Relaxed surfaces of ErCo2B2 (I4/mmm)

Miller indices refer to the conventional cell with roughly a = 3.5 Å, c = 9.1 Å. A slab's termination, or an adsorbate's site, needn't be the most stable one. Unless it was free, the lattice is the bulk crystal's, which may come from another functional.

A (001) slab (12 B, 12 Co and 6 Er atoms), relaxed in r2SCAN:
30
Lattice="4.9751 0 0 0 4.9751 0 0 0 29.0695" pbc="T T F"
Er 0 0 7.969
B 2.488 0 9.079
B 0 2.488 9.084
Co 1.268 1.268 9.962
Co 3.707 1.268 9.962
Co 1.268 3.708 9.962
Co 3.707 3.708 9.962
B 0 0 10.856
B 2.488 2.488 10.952
Er 2.488 0 12.249
Er 0 2.488 12.25
B 0 0 13.597
B 2.488 2.488 13.6
Co 1.245 1.244 14.535
Co 3.73 1.244 14.535
Co 1.245 3.731 14.535
Co 3.73 3.731 14.535
B 2.488 0 15.47
B 0 2.488 15.473
Er 0 0 16.82
Er 2.488 2.488 16.821
B 2.488 0 18.118
B 0 2.488 18.214
Co 1.268 1.22 19.108
Co 3.707 1.22 19.108
Co 1.268 3.755 19.108
Co 3.707 3.755 19.108
B 0 0 19.985
B 2.488 2.488 19.99
Er 0 2.488 21.101

A (001) slab (6 B, 6 Co and 3 Er atoms), relaxed in r2SCAN with the first 5 atoms held:
15
Lattice="3.5179 0 0 0 3.5179 0 0 0 27.6912" pbc="T T F"
Er 1.759 1.759 12.237
B 0 0 13.615
Co 1.759 0 14.535
Co 0 1.759 14.535
B 1.759 1.759 15.455
Er 0 0 7.794
B 1.759 1.759 8.884
Co 1.759 0 9.921
Co 0 1.759 9.921
B 0 0 10.833
Er 0 0 16.828
B 1.759 1.759 18.253
Co 1.759 0 19.124
Co 0 1.759 19.124
B 0 0 19.826

A (105) slab (28 B, 28 Co and 14 Er atoms), relaxed in r2SCAN:
70
Lattice="7.0358 0 0 -1.759 9.9235 0 0 0 26.6863" pbc="T T F"
Er 0 0.195 7.912
B 1.767 2.345 8.227
B 5.269 2.337 8.224
Co 5.265 4.246 8.248
Co 1.773 4.255 8.252
Co 3.519 2.639 8.915
Co 0 2.691 8.887
B 0.004 4.73 8.936
B 3.516 4.67 9.029
Er 1.758 6.844 9.299
Er 5.273 6.762 9.353
Co 1.774 1.046 9.678
Co 5.262 1.044 9.678
B -0.026 8.956 9.664
B 3.543 8.954 9.664
B 0.001 1.473 10.481
B 3.517 1.47 10.497
Co 1.759 9.429 10.451
Co 5.277 9.417 10.521
Er 1.756 3.691 10.902
Er 5.279 3.675 10.908
B 3.518 5.848 11.237
B 0 5.867 11.253
Co -0.008 7.869 11.312
Co 3.526 7.864 11.309
Co 1.76 6.31 12.099
Co 5.275 6.306 12.112
B 1.76 8.295 12.104
B 5.276 8.299 12.182
Er 1.765 0.559 12.53
Er 5.271 0.554 12.53
B 0 2.76 12.938
Co 3.517 4.75 12.921
Co 0 4.752 12.921
B 3.518 2.764 12.963
B 1.759 5.182 13.724
B 5.276 5.186 13.748
Co 1.76 3.196 13.765
Co 5.276 3.194 13.766
Er 0.006 7.392 14.156
Er 3.512 7.387 14.157
B 5.278 9.571 14.504
Co 0.001 1.64 14.574
Co 3.517 1.636 14.588
B 1.758 9.574 14.583
Co 1.751 0.083 15.377
Co 5.285 0.077 15.375
B 1.759 2.098 15.45
B 5.277 2.079 15.434
Er -0.002 4.271 15.778
Er 3.52 4.255 15.784
B 1.759 6.476 16.189
B 5.276 6.473 16.205
Co 1.759 8.44 16.236
Co 5.276 8.453 16.165
Co 0.015 6.902 17.008
Co 3.503 6.9 17.008
B -0.026 8.916 17.023
B 3.543 8.914 17.022
Er 0.004 1.184 17.333
Er 3.519 1.102 17.387
B 1.761 3.276 17.658
B 5.273 3.216 17.75
Co 1.758 5.307 17.771
Co 5.277 5.255 17.799
Co 0.012 3.7 18.438
Co 3.504 3.691 18.434
B 0.007 5.609 18.463
B 3.51 5.601 18.459
Er 5.277 7.751 18.774

A (103) slab (12 B, 12 Co and 6 Er atoms), relaxed in r2SCAN:
30
Lattice="3.5179 0 0 -1.759 6.9981 0 0 0 27.9886" pbc="T T F"
Co 1.759 1.605 7.824
B 0 6.692 8.218
Er 1.759 4.35 8.301
B 0 2.252 8.469
Co 0 0.228 8.822
Co 0 5.831 9.951
B 0 3.836 10.32
Er 1.759 1.668 10.53
B 1.759 6.435 10.66
Co 1.759 4.5 11.081
Co 0 3.189 12.239
B 0 1.256 12.723
Er 0 6.029 12.848
B 1.759 3.79 12.928
Co 1.759 1.871 13.412
Co 0 0.555 14.577
Er 0 3.395 15.14
B 1.759 5.634 15.06
B 1.759 1.169 15.265
Co 0 6.235 15.75
Co 1.759 4.924 16.908
B 1.759 2.989 17.329
Er 0 0.758 17.459
B 0 5.588 17.669
Co 0 3.593 18.038
Co 1.759 2.198 19.166
B 1.759 0.174 19.52
Er 1.759 5.073 19.688
B 0 2.731 19.771
Co 0 0.821 20.165

A (116) slab (16 B, 16 Co and 8 Er atoms), relaxed in r2SCAN:
40
Lattice="4.9751 0 0 0 8.7646 0 0 0 24.6739" pbc="T T F"
B 0 3.378 7.826
Er 0 0.382 7.921
Co 1.243 4.839 7.976
Co 3.732 4.839 7.976
B 0 6.337 8.367
B 2.488 0.996 8.917
Co 1.274 2.578 9.033
Co 3.702 2.578 9.033
Er 2.488 6.944 9.127
B 2.488 4.172 9.309
B 0 7.516 10.067
Co 1.237 0.407 10.34
Co 3.738 0.407 10.34
B 0 1.942 10.421
Er 0 4.743 10.429
B 2.488 5.512 11.554
Er 2.488 2.675 11.692
Co 1.233 7.074 11.651
Co 3.742 7.074 11.651
B 2.488 8.596 11.776
B 0 3.457 12.898
Er 0 0.614 12.982
Co 1.254 4.979 13.022
Co 3.721 4.979 13.022
B 0 6.541 13.12
Er 2.488 7.31 14.245
B 2.488 1.347 14.253
Co 1.25 2.881 14.334
Co 3.725 2.881 14.334
B 2.488 4.537 14.607
B 0 7.881 15.365
Er 0 5.109 15.547
Co 1.214 0.71 15.641
Co 3.761 0.71 15.641
B 0 2.292 15.757
B 2.488 5.716 16.307
Co 1.245 7.214 16.698
Co 3.73 7.214 16.698
Er 2.488 2.906 16.753
B 2.488 8.675 16.848
